Relaxed structures from a DFT study of an adlayer of CH3CH(CH2)CH3 on Al-terminated Al3Ta(110)

They can include metastable forms and reference structures, such as a clean host or a free molecule. Learned potentials proposed many of the starting structures, and made any amorphous part.

A slab (Al66C12H27Ta18), relaxed in rev-vdW-DF2 with the first 48 atoms held:
123
Lattice="10.8783 0 0 -2.7196 12.8247 0 0 0 27.5" pbc="T T F"
Al 1.36 2.138 6
Al 4.079 2.138 6
Al 6.799 2.138 6
Al 9.518 2.138 6
Al -1.36 6.412 6
Al 1.36 6.412 6
Al 4.079 6.412 6
Al 6.799 6.412 6
Al -1.36 10.687 6
Al 1.36 10.687 6
Al 4.079 10.687 6
Al 6.799 10.687 6
Al 0 0 7.36
Ta 2.72 0 7.36
Al 5.439 0 7.36
Ta 8.159 0 7.36
Ta 0 4.275 7.36
Al 2.72 4.275 7.36
Ta 5.439 4.275 7.36
Al 8.159 4.275 7.36
Al 0 8.55 7.36
Ta 2.72 8.55 7.36
Al 5.439 8.55 7.36
Ta 8.159 8.55 7.36
Al 1.36 2.138 8.72
Al 4.079 2.138 8.72
Al 6.799 2.138 8.72
Al 9.518 2.138 8.72
Al -1.36 6.412 8.72
Al 1.36 6.412 8.72
Al 4.079 6.412 8.72
Al 6.799 6.412 8.72
Al -1.36 10.687 8.72
Al 1.36 10.687 8.72
Al 4.079 10.687 8.72
Al 6.799 10.687 8.72
Ta 0 0 10.079
Al 2.72 0 10.079
Ta 5.439 0 10.079
Al 8.159 0 10.079
Al 0 4.275 10.079
Ta 2.72 4.275 10.079
Al 5.439 4.275 10.079
Ta 8.159 4.275 10.079
Ta 0 8.55 10.079
Al 2.72 8.55 10.079
Ta 5.439 8.55 10.079
Al 8.159 8.55 10.079
Al 4.079 2.131 11.397
Al 6.8 2.139 11.413
Al 9.519 2.142 11.383
Al 1.357 6.404 11.412
Al 4.073 6.41 11.39
Al 9.513 6.418 11.389
Al -1.355 10.694 11.414
Al 1.367 10.682 11.393
Al 6.804 10.688 11.383
Al 1.359 2.135 11.484
Al 6.789 6.427 11.493
Al 4.089 10.674 11.493
Ta 2.751 0 12.764
Ta -0.032 4.271 12.758
Ta 5.411 4.284 12.775
Ta 2.708 8.536 12.769
Ta 8.173 8.565 12.769
Ta 5.466 12.818 12.77
Al 0.039 0.065 12.993
Al 2.678 4.207 13.022
Al 8.12 4.342 13.011
Al 5.44 8.544 13
Al 0.002 8.553 12.982
Al 2.756 12.768 13.024
Al 4.098 2.109 14.014
Al 6.792 2.139 14.044
Al 9.479 2.173 13.988
Al -1.344 6.428 14.007
Al 1.336 6.401 14.043
Al 4.033 6.387 14.007
Al -1.334 10.7 14.049
Al 1.354 10.671 14.015
Al 6.848 10.708 13.995
Al 1.36 2.123 14.382
Al 6.792 6.418 14.378
Al 4.098 10.677 14.369
H 8.4 4.467 16.222
H 5.967 0.098 16.312
H 2.395 4.34 16.331
H 5.835 12.657 16.3
C 0.951 1.883 16.365
H 5.829 4.111 16.409
C 6.738 6.783 16.383
C 4.242 10.284 16.364
H 0.952 0.787 16.523
H -0.099 2.211 16.504
H 7.475 7.597 16.522
H 5.075 9.562 16.469
H 3.79 2.213 16.602
H 5.749 7.237 16.59
H 3.325 9.707 16.59
H 0.842 4.51 17.187
C 8.365 5 17.19
H 9.18 5.745 17.192
C 1.855 4.083 17.261
H 6.591 11.416 17.333
C 5.753 12.131 17.266
C 3.25 12.42 17.297
C 1.808 2.564 17.446
C 5.887 4.613 17.39
C 7 5.66 17.399
C 4.404 11.419 17.387
H 2.276 11.919 17.416
C 3.214 1.976 17.519
H 3.191 0.88 17.616
H 4.904 5.071 17.582
H 8.583 4.263 17.98
H 8.605 0.053 18.065
H 6.046 0.377 18.069
H 2.378 4.575 18.096
H 6.057 3.839 18.156
H 1.326 2.368 18.425
H 3.784 2.391 18.364
H 7.013 6.119 18.409
H 4.364 10.964 18.398

A slab (Al66C12H27Ta18), relaxed in rev-vdW-DF2 with the first 48 atoms held:
123
Lattice="10.8783 0 0 -2.7196 12.8247 0 0 0 27.5" pbc="T T F"
Al 1.36 2.138 6
Al 4.079 2.138 6
Al 6.799 2.138 6
Al 9.518 2.138 6
Al -1.36 6.412 6
Al 1.36 6.412 6
Al 4.079 6.412 6
Al 6.799 6.412 6
Al -1.36 10.687 6
Al 1.36 10.687 6
Al 4.079 10.687 6
Al 6.799 10.687 6
Al 0 0 7.36
Ta 2.72 0 7.36
Al 5.439 0 7.36
Ta 8.159 0 7.36
Ta 0 4.275 7.36
Al 2.72 4.275 7.36
Ta 5.439 4.275 7.36
Al 8.159 4.275 7.36
Al 0 8.55 7.36
Ta 2.72 8.55 7.36
Al 5.439 8.55 7.36
Ta 8.159 8.55 7.36
Al 1.36 2.138 8.72
Al 4.079 2.138 8.72
Al 6.799 2.138 8.72
Al 9.518 2.138 8.72
Al -1.36 6.412 8.72
Al 1.36 6.412 8.72
Al 4.079 6.412 8.72
Al 6.799 6.412 8.72
Al -1.36 10.687 8.72
Al 1.36 10.687 8.72
Al 4.079 10.687 8.72
Al 6.799 10.687 8.72
Ta 0 0 10.079
Al 2.72 0 10.079
Ta 5.439 0 10.079
Al 8.159 0 10.079
Al 0 4.275 10.079
Ta 2.72 4.275 10.079
Al 5.439 4.275 10.079
Ta 8.159 4.275 10.079
Ta 0 8.55 10.079
Al 2.72 8.55 10.079
Ta 5.439 8.55 10.079
Al 8.159 8.55 10.079
Al 1.354 2.144 11.391
Al 4.071 2.138 11.414
Al 6.794 2.135 11.383
Al -1.354 6.41 11.371
Al 4.082 6.414 11.371
Al -1.357 10.688 11.416
Al 1.359 10.681 11.412
Al 4.084 10.687 11.415
Al 6.802 10.691 11.416
Al 9.507 2.146 11.495
Al 1.365 6.413 11.489
Al 6.807 6.404 11.488
Ta -0.006 4.281 12.737
Ta 8.138 0.01 12.78
Ta 5.416 4.27 12.761
Ta 2.748 8.549 12.768
Ta 8.188 8.541 12.771
Ta -0.01 12.822 12.791
Al 10.853 0.05 13.036
Al 2.694 4.325 12.997
Al 8.149 4.263 12.989
Al 0.036 8.506 13.008
Al 5.473 8.516 13.004
Al 2.704 12.81 12.982
Al 6.757 2.125 14.003
Al 1.356 2.18 14.009
Al 4.059 2.152 14.048
Al -1.342 6.386 13.976
Al 4.087 6.41 13.981
Al -1.366 10.676 14.044
Al 4.092 10.68 14.041
Al 1.371 10.67 14.054
Al 6.804 10.681 14.053
Al 6.818 6.423 14.343
Al 9.503 2.164 14.36
Al 1.378 6.412 14.353
H -0.219 8.492 16.166
H 5.364 8.577 16.189
H 10.557 0.025 16.305
C 9.411 2.608 16.347
H 7.963 0.166 16.399
H -0.838 6.062 16.43
C 1.324 6.204 16.367
H 4.569 6.191 16.358
C 6.739 6.185 16.351
H -0.58 3.248 16.51
H 8.54 3.281 16.48
H 1.609 5.146 16.535
H 6.954 5.11 16.506
H 7.558 6.745 16.84
H 2.116 6.82 16.833
C 5.405 6.551 17.015
C -0.016 6.5 17.053
C -0.266 8.007 17.155
C 5.25 8.066 17.16
C 10.581 0.559 17.272
H 0.651 1.119 17.322
C 8.066 0.7 17.358
C 9.374 1.492 17.401
H 7.193 1.365 17.467
H -1.254 8.227 17.59
H 4.265 8.338 17.57
H 0.502 8.475 17.793
H 6.025 8.463 17.837
H 7.874 12.625 18.071
H 5.261 4.754 18.244
H 5.304 12.777 18.166
H 9.435 1.972 18.4
H 0.005 4.749 18.359
C -0.126 5.839 18.431
C 5.211 5.847 18.361
H 4.238 6.101 18.813
H -1.107 6.035 18.894
H 6.004 6.147 19.066
H 0.654 6.231 19.104

A slab (Al66C12H27Ta18), relaxed in rev-vdW-DF2 with the first 48 atoms held:
123
Lattice="10.8783 0 0 -2.7196 12.8247 0 0 0 27.5" pbc="T T F"
Al 1.36 2.138 6
Al 4.079 2.138 6
Al 6.799 2.138 6
Al 9.518 2.138 6
Al -1.36 6.412 6
Al 1.36 6.412 6
Al 4.079 6.412 6
Al 6.799 6.412 6
Al -1.36 10.687 6
Al 1.36 10.687 6
Al 4.079 10.687 6
Al 6.799 10.687 6
Al 0 0 7.36
Ta 2.72 0 7.36
Al 5.439 0 7.36
Ta 8.159 0 7.36
Ta 0 4.275 7.36
Al 2.72 4.275 7.36
Ta 5.439 4.275 7.36
Al 8.159 4.275 7.36
Al 0 8.55 7.36
Ta 2.72 8.55 7.36
Al 5.439 8.55 7.36
Ta 8.159 8.55 7.36
Al 1.36 2.138 8.72
Al 4.079 2.138 8.72
Al 6.799 2.138 8.72
Al 9.518 2.138 8.72
Al -1.36 6.412 8.72
Al 1.36 6.412 8.72
Al 4.079 6.412 8.72
Al 6.799 6.412 8.72
Al -1.36 10.687 8.72
Al 1.36 10.687 8.72
Al 4.079 10.687 8.72
Al 6.799 10.687 8.72
Ta 0 0 10.079
Al 2.72 0 10.079
Ta 5.439 0 10.079
Al 8.159 0 10.079
Al 0 4.275 10.079
Ta 2.72 4.275 10.079
Al 5.439 4.275 10.079
Ta 8.159 4.275 10.079
Ta 0 8.55 10.079
Al 2.72 8.55 10.079
Ta 5.439 8.55 10.079
Al 8.159 8.55 10.079
Al 4.071 2.127 11.396
Al 6.794 2.141 11.415
Al 9.511 2.146 11.385
Al -1.36 6.422 11.391
Al 1.361 6.411 11.409
Al 4.08 6.403 11.392
Al -1.351 10.697 11.392
Al 4.086 10.678 11.388
Al 6.805 10.686 11.413
Al 1.352 2.133 11.491
Al 6.798 6.416 11.488
Al 1.368 10.69 11.492
Ta 0 12.823 12.742
Ta -0.035 4.28 12.764
Ta 5.412 4.27 12.775
Ta 2.753 8.54 12.772
Ta 8.189 8.561 12.761
Ta 5.439 12.822 12.789
Al 0.014 0.066 13.003
Al 2.678 4.202 13.022
Al 8.119 4.353 13.019
Al 5.477 8.483 12.991
Al 0.04 8.618 13.018
Al 2.704 12.759 13.01
Al 4.072 2.091 14.013
Al 6.773 2.144 14.045
Al 9.484 2.185 13.999
Al -1.332 6.443 14.004
Al 1.354 6.406 14.037
Al 4.051 6.372 14.004
Al 4.11 10.645 14.006
Al -1.356 10.726 14.003
Al 6.826 10.672 14.048
Al 1.358 2.126 14.386
Al 6.802 6.439 14.389
Al 1.371 10.687 14.389
H 0.242 8.414 16.217
H 2.323 4.433 16.31
H 8.518 4.631 16.297
H 2.844 8.547 16.337
C 1.031 1.889 16.384
C 6.745 6.862 16.38
C 1.388 10.992 16.403
H 1.1 0.796 16.546
H 3.859 2.42 16.538
H 5.972 4.156 16.473
H 7.456 7.704 16.482
H -0.032 2.156 16.554
H 5.742 7.292 16.576
H 0.487 11.606 16.59
H 2.246 11.669 16.593
H 0.79 4.507 17.214
C 8.452 5.192 17.248
H 9.225 5.979 17.229
C 0.219 8.891 17.214
C 1.828 4.142 17.256
C 2.733 9.031 17.321
H -0.733 9.443 17.295
C 1.881 2.623 17.436
C 5.993 4.686 17.441
C 7.053 5.786 17.431
C 1.423 9.819 17.396
C 3.325 2.128 17.466
H 3.606 9.689 17.47
H 3.383 1.032 17.551
H 4.986 5.102 17.608
H 0.21 8.087 17.968
H 8.705 4.492 18.061
H 2.346 4.665 18.077
H 2.77 8.243 18.091
H 6.19 3.943 18.231
H 3.888 2.575 18.3
H 1.445 2.396 18.431
H 7.036 6.273 18.428
H 1.354 10.243 18.418

A slab (Al66C12H27Ta18), relaxed in rev-vdW-DF2 with the first 48 atoms held:
123
Lattice="10.8783 0 0 -2.7196 12.8247 0 0 0 27.5" pbc="T T F"
Al 1.36 2.138 6
Al 4.079 2.138 6
Al 6.799 2.138 6
Al 9.518 2.138 6
Al -1.36 6.412 6
Al 1.36 6.412 6
Al 4.079 6.412 6
Al 6.799 6.412 6
Al -1.36 10.687 6
Al 1.36 10.687 6
Al 4.079 10.687 6
Al 6.799 10.687 6
Al 0 0 7.36
Ta 2.72 0 7.36
Al 5.439 0 7.36
Ta 8.159 0 7.36
Ta 0 4.275 7.36
Al 2.72 4.275 7.36
Ta 5.439 4.275 7.36
Al 8.159 4.275 7.36
Al 0 8.55 7.36
Ta 2.72 8.55 7.36
Al 5.439 8.55 7.36
Ta 8.159 8.55 7.36
Al 1.36 2.138 8.72
Al 4.079 2.138 8.72
Al 6.799 2.138 8.72
Al 9.518 2.138 8.72
Al -1.36 6.412 8.72
Al 1.36 6.412 8.72
Al 4.079 6.412 8.72
Al 6.799 6.412 8.72
Al -1.36 10.687 8.72
Al 1.36 10.687 8.72
Al 4.079 10.687 8.72
Al 6.799 10.687 8.72
Ta 0 0 10.079
Al 2.72 0 10.079
Ta 5.439 0 10.079
Al 8.159 0 10.079
Al 0 4.275 10.079
Ta 2.72 4.275 10.079
Al 5.439 4.275 10.079
Ta 8.159 4.275 10.079
Ta 0 8.55 10.079
Al 2.72 8.55 10.079
Ta 5.439 8.55 10.079
Al 8.159 8.55 10.079
Al 1.353 2.142 11.412
Al 4.071 2.132 11.413
Al 6.79 2.136 11.416
Al 9.507 2.143 11.413
Al -1.357 6.414 11.366
Al 4.082 6.41 11.376
Al -1.349 10.69 11.389
Al 4.086 10.682 11.397
Al 6.803 10.687 11.407
Al 1.36 6.42 11.494
Al 6.8 6.407 11.49
Al 1.364 10.683 11.495
Ta 2.774 8.547 12.744
Ta 8.151 0.003 12.792
Ta -0.036 4.284 12.767
Ta 5.411 4.27 12.764
Ta 8.194 8.551 12.763
Ta -0.023 12.822 12.777
Al 10.865 0.018 12.983
Al 2.683 4.316 13.003
Al 8.117 4.315 12.998
Al 5.488 8.499 13.005
Al 0.063 8.563 13.014
Al 2.693 12.766 13.032
Al 1.346 2.149 14.049
Al 4.056 2.141 14.039
Al 9.507 2.157 14.049
Al -1.353 6.422 13.96
Al 4.078 6.427 13.977
Al 4.099 10.64 14.01
Al -1.374 10.705 13.999
Al 6.807 10.681 14.043
Al 6.766 2.149 14.053
Al 1.365 6.413 14.368
Al 6.803 6.414 14.387
Al 1.368 10.653 14.403
H 2.949 4.207 16.138
H 6.187 8.858 16.234
H 5.162 0.081 16.252
H 8.717 8.238 16.325
C 6.806 6.117 16.401
C 1.323 6.438 16.387
C 1.287 10.329 16.411
H -0.158 12.77 16.353
H 3.475 6.633 16.541
H 7.532 5.292 16.555
H 5.817 5.673 16.619
H 0.408 9.676 16.579
H 2.17 9.691 16.611
H 0.55 5.729 16.738
H 0.966 7.449 16.654
C 2.646 6.145 17.111
C 2.937 4.643 17.152
C 6.097 8.409 17.24
C 2.463 12.417 17.244
C 8.532 7.763 17.303
H 3.411 11.859 17.319
C -0.053 12.282 17.336
H 9.257 6.941 17.423
C 7.091 7.254 17.396
H 5.057 8.069 17.358
C 1.255 11.493 17.413
H -0.926 11.622 17.476
H 3.91 4.428 17.621
H 2.155 4.121 17.73
H 5.196 0.388 18.006
H 6.282 9.204 17.981
H 2.625 0.242 18.108
H 8.743 8.512 18.083
H 6.956 6.844 18.418
H 1.317 11.06 18.432
C 2.673 6.74 18.523
H 2.52 7.83 18.496
H 3.631 6.539 19.029
H 1.867 6.302 19.134

A slab (Al66C16H36Ta18), relaxed in rev-vdW-DF2 with the first 48 atoms held:
136
Lattice="10.8783 0 0 -2.7196 12.8247 0 0 0 27.5" pbc="T T F"
Al 1.36 2.138 6
Al 4.079 2.138 6
Al 6.799 2.138 6
Al 9.518 2.138 6
Al -1.36 6.412 6
Al 1.36 6.412 6
Al 4.079 6.412 6
Al 6.799 6.412 6
Al -1.36 10.687 6
Al 1.36 10.687 6
Al 4.079 10.687 6
Al 6.799 10.687 6
Al 0 0 7.36
Ta 2.72 0 7.36
Al 5.439 0 7.36
Ta 8.159 0 7.36
Ta 0 4.275 7.36
Al 2.72 4.275 7.36
Ta 5.439 4.275 7.36
Al 8.159 4.275 7.36
Al 0 8.55 7.36
Ta 2.72 8.55 7.36
Al 5.439 8.55 7.36
Ta 8.159 8.55 7.36
Al 1.36 2.138 8.72
Al 4.079 2.138 8.72
Al 6.799 2.138 8.72
Al 9.518 2.138 8.72
Al -1.36 6.412 8.72
Al 1.36 6.412 8.72
Al 4.079 6.412 8.72
Al 6.799 6.412 8.72
Al -1.36 10.687 8.72
Al 1.36 10.687 8.72
Al 4.079 10.687 8.72
Al 6.799 10.687 8.72
Ta 0 0 10.079
Al 2.72 0 10.079
Ta 5.439 0 10.079
Al 8.159 0 10.079
Al 0 4.275 10.079
Ta 2.72 4.275 10.079
Al 5.439 4.275 10.079
Ta 8.159 4.275 10.079
Ta 0 8.55 10.079
Al 2.72 8.55 10.079
Ta 5.439 8.55 10.079
Al 8.159 8.55 10.079
Al 4.081 2.132 11.398
Al 6.802 2.142 11.412
Al 9.523 2.139 11.383
Al 1.352 6.407 11.41
Al 4.068 6.407 11.389
Al 9.511 6.422 11.386
Al 1.364 10.687 11.376
Al 6.808 10.686 11.362
Al 1.359 2.128 11.492
Al 6.783 6.425 11.493
Al -1.355 10.696 11.499
Al 4.089 10.674 11.491
Ta 2.772 -0.001 12.749
Ta 8.149 8.563 12.74
Ta -0.034 4.274 12.758
Ta 5.411 4.283 12.777
Ta 2.699 8.536 12.76
Ta 5.474 12.819 12.765
Al 0.064 0.014 13.028
Al 2.678 4.205 13.011
Al 8.121 4.344 13.016
Al 5.427 8.532 12.991
Al -0.023 8.601 12.997
Al 2.767 12.782 13.008
Al 4.096 2.099 14.009
Al 6.797 2.139 14.043
Al 9.489 2.166 13.983
Al -1.358 6.444 13.998
Al 1.326 6.406 14.034
Al 4.024 6.39 14.008
Al 1.364 10.702 13.978
Al 6.827 10.675 13.952
Al 1.37 2.127 14.396
Al 6.787 6.426 14.366
Al -1.34 10.676 14.37
Al 4.093 10.687 14.371
H 0.267 8.457 16.079
H 8.513 4.601 16.24
H 6.196 0.237 16.284
H 2.423 4.465 16.298
H 6.029 12.491 16.301
C 0.979 2.007 16.392
H 5.974 4.117 16.445
C 6.723 6.835 16.363
C 4.155 10.331 16.377
C -1.394 10.653 16.393
H -0.055 2.381 16.528
H 7.417 7.691 16.475
H 4.896 9.516 16.496
H 0.938 0.921 16.604
H 3.847 2.388 16.553
H 5.713 7.238 16.574
H 3.176 9.87 16.604
H 0.749 10.87 16.619
H 8.702 9.94 16.717
H -1.759 11.657 16.68
C 0.222 8.843 17.112
C -0.088 10.342 17.137
C 1.916 4.212 17.247
H 0.902 4.64 17.209
C 8.459 5.164 17.191
H 9.228 5.955 17.159
C 5.875 11.988 17.271
C 3.427 12.588 17.282
C 1.875 2.694 17.438
C 6.009 4.639 17.416
C 7.059 5.749 17.398
H 6.615 11.176 17.355
C 4.447 11.453 17.387
H 2.399 12.22 17.423
H 3.27 1.01 17.52
C 3.285 2.109 17.467
H 5.002 5.045 17.606
H -0.57 8.286 17.642
H 1.184 8.615 17.598
H 6.331 0.548 18.034
H 8.729 4.466 18
H 2.469 4.707 18.062
H 6.093 12.724 18.063
H 6.227 3.891 18.196
H 3.868 2.491 18.32
H 1.426 2.501 18.434
H 7.053 6.228 18.398
H 4.344 11.016 18.402
C -0.115 10.852 18.582
H -0.305 11.935 18.621
H -0.92 10.351 19.146
H 0.838 10.651 19.101

A slab (Al66C16H36Ta18), relaxed in rev-vdW-DF2 with the first 48 atoms held:
136
Lattice="10.8783 0 0 -2.7196 12.8247 0 0 0 27.5" pbc="T T F"
Al 1.36 2.138 6
Al 4.079 2.138 6
Al 6.799 2.138 6
Al 9.518 2.138 6
Al -1.36 6.412 6
Al 1.36 6.412 6
Al 4.079 6.412 6
Al 6.799 6.412 6
Al -1.36 10.687 6
Al 1.36 10.687 6
Al 4.079 10.687 6
Al 6.799 10.687 6
Al 0 0 7.36
Ta 2.72 0 7.36
Al 5.439 0 7.36
Ta 8.159 0 7.36
Ta 0 4.275 7.36
Al 2.72 4.275 7.36
Ta 5.439 4.275 7.36
Al 8.159 4.275 7.36
Al 0 8.55 7.36
Ta 2.72 8.55 7.36
Al 5.439 8.55 7.36
Ta 8.159 8.55 7.36
Al 1.36 2.138 8.72
Al 4.079 2.138 8.72
Al 6.799 2.138 8.72
Al 9.518 2.138 8.72
Al -1.36 6.412 8.72
Al 1.36 6.412 8.72
Al 4.079 6.412 8.72
Al 6.799 6.412 8.72
Al -1.36 10.687 8.72
Al 1.36 10.687 8.72
Al 4.079 10.687 8.72
Al 6.799 10.687 8.72
Ta 0 0 10.079
Al 2.72 0 10.079
Ta 5.439 0 10.079
Al 8.159 0 10.079
Al 0 4.275 10.079
Ta 2.72 4.275 10.079
Al 5.439 4.275 10.079
Ta 8.159 4.275 10.079
Ta 0 8.55 10.079
Al 2.72 8.55 10.079
Ta 5.439 8.55 10.079
Al 8.159 8.55 10.079
Al 1.35 2.141 11.367
Al 6.789 2.141 11.367
Al -1.35 6.409 11.366
Al 4.089 6.409 11.366
Al -1.36 10.687 11.415
Al 1.36 10.687 11.416
Al 4.079 10.687 11.415
Al 6.799 10.687 11.416
Al 4.065 2.145 11.493
Al 9.505 2.145 11.493
Al 1.374 6.404 11.493
Al 6.813 6.404 11.493
Ta 0 4.275 12.746
Ta 5.439 4.275 12.746
Ta 2.688 0.004 12.768
Ta 8.127 0.004 12.768
Ta 2.751 8.545 12.768
Ta 8.19 8.545 12.768
Al 5.401 0.027 13.006
Al 10.84 0.027 13.006
Al 2.719 4.274 12.984
Al 8.159 4.274 12.984
Al 0.038 8.522 13.006
Al 5.477 8.522 13.006
Al 1.326 2.153 13.968
Al 6.766 2.153 13.968
Al -1.327 6.396 13.967
Al 4.112 6.396 13.968
Al -1.36 10.687 14.04
Al 4.079 10.687 14.04
Al 1.36 10.687 14.058
Al 6.799 10.687 14.058
Al 4.054 2.135 14.344
Al 9.493 2.135 14.344
Al 1.385 6.414 14.343
Al 6.824 6.414 14.343
H 0.341 0.354 16.187
H 5.792 0.367 16.191
H -0.36 8.181 16.178
H 5.077 8.173 16.185
C 3.808 2.35 16.341
C 9.252 2.354 16.341
C 1.631 6.203 16.341
C 7.072 6.199 16.34
H 3.43 3.383 16.474
H 8.883 3.39 16.474
H 2.006 5.17 16.477
H 7.452 5.167 16.473
H 2.996 1.674 16.671
H 8.435 1.685 16.675
H 2.445 6.878 16.667
H 7.885 6.877 16.667
H 0.428 2.769 16.875
H 5.856 2.782 16.882
H -0.416 5.775 16.892
H 5.027 5.764 16.89
C 0.059 0.671 17.207
C 5.505 0.68 17.21
C -0.404 2.13 17.245
C 5.029 2.135 17.248
C 0.412 6.425 17.249
C 5.854 6.415 17.25
C -0.066 7.879 17.199
C 5.372 7.868 17.205
H 4.698 0.006 17.546
H 10.126 0.004 17.547
H 6.178 8.547 17.532
H 0.742 8.558 17.523
H 0.931 0.505 17.86
H 6.376 0.521 17.865
H -0.933 8.044 17.858
H 4.505 8.028 17.865
C 4.714 2.549 18.69
C 10.168 2.549 18.688
H 4.367 3.592 18.739
H 9.829 3.594 18.736
H 6.527 4.97 18.746
C 0.732 6.026 18.694
C 6.175 6.011 18.693
H 1.083 4.985 18.752
H 3.916 1.909 19.102
H 9.367 1.916 19.104
H 1.529 6.672 19.098
H 6.973 6.656 19.098
H 0.175 2.445 19.336
H 5.598 2.451 19.342
H -0.15 6.127 19.348
H 5.294 6.109 19.348

A slab (Al66C16H36Ta18), relaxed in rev-vdW-DF2 with the first 48 atoms held:
136
Lattice="10.8783 0 0 -2.7196 12.8247 0 0 0 27.5" pbc="T T F"
Al 1.36 2.138 6
Al 4.079 2.138 6
Al 6.799 2.138 6
Al 9.518 2.138 6
Al -1.36 6.412 6
Al 1.36 6.412 6
Al 4.079 6.412 6
Al 6.799 6.412 6
Al -1.36 10.687 6
Al 1.36 10.687 6
Al 4.079 10.687 6
Al 6.799 10.687 6
Al 0 0 7.36
Ta 2.72 0 7.36
Al 5.439 0 7.36
Ta 8.159 0 7.36
Ta 0 4.275 7.36
Al 2.72 4.275 7.36
Ta 5.439 4.275 7.36
Al 8.159 4.275 7.36
Al 0 8.55 7.36
Ta 2.72 8.55 7.36
Al 5.439 8.55 7.36
Ta 8.159 8.55 7.36
Al 1.36 2.138 8.72
Al 4.079 2.138 8.72
Al 6.799 2.138 8.72
Al 9.518 2.138 8.72
Al -1.36 6.412 8.72
Al 1.36 6.412 8.72
Al 4.079 6.412 8.72
Al 6.799 6.412 8.72
Al -1.36 10.687 8.72
Al 1.36 10.687 8.72
Al 4.079 10.687 8.72
Al 6.799 10.687 8.72
Ta 0 0 10.079
Al 2.72 0 10.079
Ta 5.439 0 10.079
Al 8.159 0 10.079
Al 0 4.275 10.079
Ta 2.72 4.275 10.079
Al 5.439 4.275 10.079
Ta 8.159 4.275 10.079
Ta 0 8.55 10.079
Al 2.72 8.55 10.079
Ta 5.439 8.55 10.079
Al 8.159 8.55 10.079
Al 4.081 2.132 11.397
Al 6.802 2.142 11.412
Al 9.523 2.139 11.384
Al 1.352 6.407 11.41
Al 4.068 6.407 11.389
Al 9.511 6.423 11.386
Al 1.364 10.687 11.375
Al 6.808 10.686 11.362
Al 1.359 2.128 11.492
Al 6.784 6.425 11.493
Al -1.355 10.697 11.499
Al 4.089 10.673 11.492
Ta 2.773 0 12.749
Ta 8.149 8.563 12.74
Ta -0.033 4.274 12.758
Ta 5.411 4.283 12.777
Ta 2.7 8.535 12.76
Ta 5.475 12.819 12.766
Al 0.065 0.014 13.028
Al 2.678 4.205 13.011
Al 8.121 4.343 13.016
Al 5.427 8.531 12.992
Al -0.023 8.601 12.998
Al 2.767 12.782 13.009
Al 4.098 2.099 14.008
Al 6.798 2.139 14.043
Al 9.49 2.165 13.985
Al -1.357 6.445 13.999
Al 1.326 6.406 14.036
Al 4.025 6.389 14.008
Al 1.364 10.702 13.977
Al 6.827 10.674 13.952
Al 1.372 2.126 14.398
Al 6.788 6.425 14.367
Al -1.338 10.676 14.37
Al 4.093 10.686 14.371
H 0.316 8.504 16.109
H 8.577 4.651 16.249
H 6.236 0.235 16.303
H 2.451 4.459 16.295
H 6.059 12.442 16.324
C 1 2.005 16.397
H 6.055 4.092 16.445
C 6.718 6.832 16.365
C 4.147 10.317 16.375
C -1.41 10.655 16.392
H -0.032 2.383 16.541
H 3.872 2.378 16.541
H 7.388 7.706 16.475
H 4.874 9.488 16.489
H 0.957 0.92 16.606
H 5.697 7.206 16.58
H 3.16 9.87 16.596
H 0.722 10.933 16.643
H 8.703 9.919 16.708
H -1.809 11.648 16.673
C 0.245 8.894 17.139
C 1.951 4.205 17.249
H 0.938 4.638 17.22
C 8.504 5.216 17.197
H 9.247 6.031 17.163
C -0.105 10.384 17.153
C 5.891 11.934 17.29
C 3.454 12.578 17.297
C 1.906 2.688 17.437
C 6.071 4.614 17.417
C 7.086 5.756 17.4
H 6.616 11.108 17.372
C 4.454 11.424 17.396
H 2.419 12.225 17.429
H 3.295 0.998 17.506
C 3.314 2.097 17.457
H 5.052 4.987 17.603
H 1.205 8.694 17.64
H -0.539 8.318 17.661
H 8.795 4.53 18.009
H 6.368 0.527 18.056
H 2.512 4.697 18.06
H 6.12 12.66 18.088
H 6.311 3.873 18.196
H 3.902 2.475 18.307
H 1.463 2.494 18.436
H 7.062 6.235 18.401
H 4.34 10.981 18.407
C -0.165 10.899 18.596
H -0.389 11.976 18.626
H 0.786 10.73 19.127
H -0.962 10.377 19.151
